Relaxed crystal structures

LaCI (C2/m), relaxed in vdW-DF-cx:
{"group": "C2/m", "cell": {"a": 7.546, "b": 4.112, "c": 10.76, "beta": 93.61}, "sites": [["La", "4i", 0.1419, 0, 0.1387], ["C", "4i", 0.4243, 0, 0.0279], ["I", "4i", 0.1745, 0, 0.6592]]}

LaAlI (P-3m1), relaxed in vdW-DF-cx:
{"group": "P-3m1", "cell": {"a": 4.394, "c": 11.772}, "sites": [["La", "2c", 0, 0, 0.1857], ["Al", "2d", "1/3", "2/3", -0.0153], ["I", "2d", "1/3", "2/3", 0.3595]]}

SrNI (C2/m), relaxed in vdW-DF-cx:
{"group": "C2/m", "cell": {"a": 7.486, "b": 4.203, "c": 10.642, "beta": 92.95}, "sites": [["Sr", "4i", 0.1458, 0, 0.1464], ["N", "4i", 0.4304, 0, 0.0296], ["I", "4i", 0.1752, 0, 0.6619]]}

RbKI (R3m), relaxed in vdW-DF-cx:
{"group": "R3m", "cell": {"a": 4.904, "c": 25.939}, "sites": [["K", "3a", 0, 0, 0.2543], ["Rb", "3a", 0, 0, 0.7607], ["I", "3a", 0, 0, 0.0031]]}

CsRbI (R3m), relaxed in vdW-DF-cx:
{"group": "R3m", "cell": {"a": 5.136, "c": 27.354}, "sites": [["Cs", "3a", 0, 0, 0.2438], ["Rb", "3a", 0, 0, 0.7471], ["I", "3a", 0, 0, -0.0014]]}

BaSnI (P-3m1), relaxed in vdW-DF-cx:
{"group": "P-3m1", "cell": {"a": 4.772, "c": 12.617}, "sites": [["Ba", "2c", 0, 0, 0.2136], ["Sn", "2d", "1/3", "2/3", -0.0452], ["I", "2d", "1/3", "2/3", 0.3692]]}

BaSnI (P-3m1), relaxed in r2SCAN+rVV10:
{"group": "P-3m1", "cell": {"a": 4.789, "c": 12.771}, "sites": [["Ba", "2c", 0, 0, 0.2153], ["Sn", "2d", "1/3", "2/3", -0.0445], ["I", "2d", "1/3", "2/3", 0.3706]]}

AcMgI (P-3m1), relaxed in vdW-DF-cx:
{"group": "P-3m1", "cell": {"a": 4.709, "c": 12.241}, "sites": [["Ac", "2c", 0, 0, 0.2005], ["Mg", "2d", "1/3", "2/3", -0.0118], ["I", "2d", "1/3", "2/3", 0.3685]]}

TlAcI (P-3m1), relaxed in vdW-DF-cx:
{"group": "P-3m1", "cell": {"a": 4.811, "c": 11.649}, "sites": [["Ac", "2c", 0, 0, 0.1925], ["Tl", "2d", "1/3", "2/3", -0.0461], ["I", "2d", "1/3", "2/3", 0.3627]]}

PbAcI (P-3m1), relaxed in vdW-DF-cx:
{"group": "P-3m1", "cell": {"a": 5.053, "c": 11.038}, "sites": [["Ac", "2c", 0, 0, 0.195], ["Pb", "2d", "1/3", "2/3", -0.0269], ["I", "2d", "1/3", "2/3", 0.362]]}

AcInI (P-3m1), relaxed in vdW-DF-cx:
{"group": "P-3m1", "cell": {"a": 4.713, "c": 11.928}, "sites": [["Ac", "2c", 0, 0, 0.193], ["In", "2d", "1/3", "2/3", -0.0356], ["I", "2d", "1/3", "2/3", 0.364]]}

LaInI (P-3m1), relaxed in vdW-DF-cx:
{"group": "P-3m1", "cell": {"a": 4.623, "c": 11.549}, "sites": [["La", "2c", 0, 0, 0.1919], ["In", "2d", "1/3", "2/3", -0.0384], ["I", "2d", "1/3", "2/3", 0.3588]]}
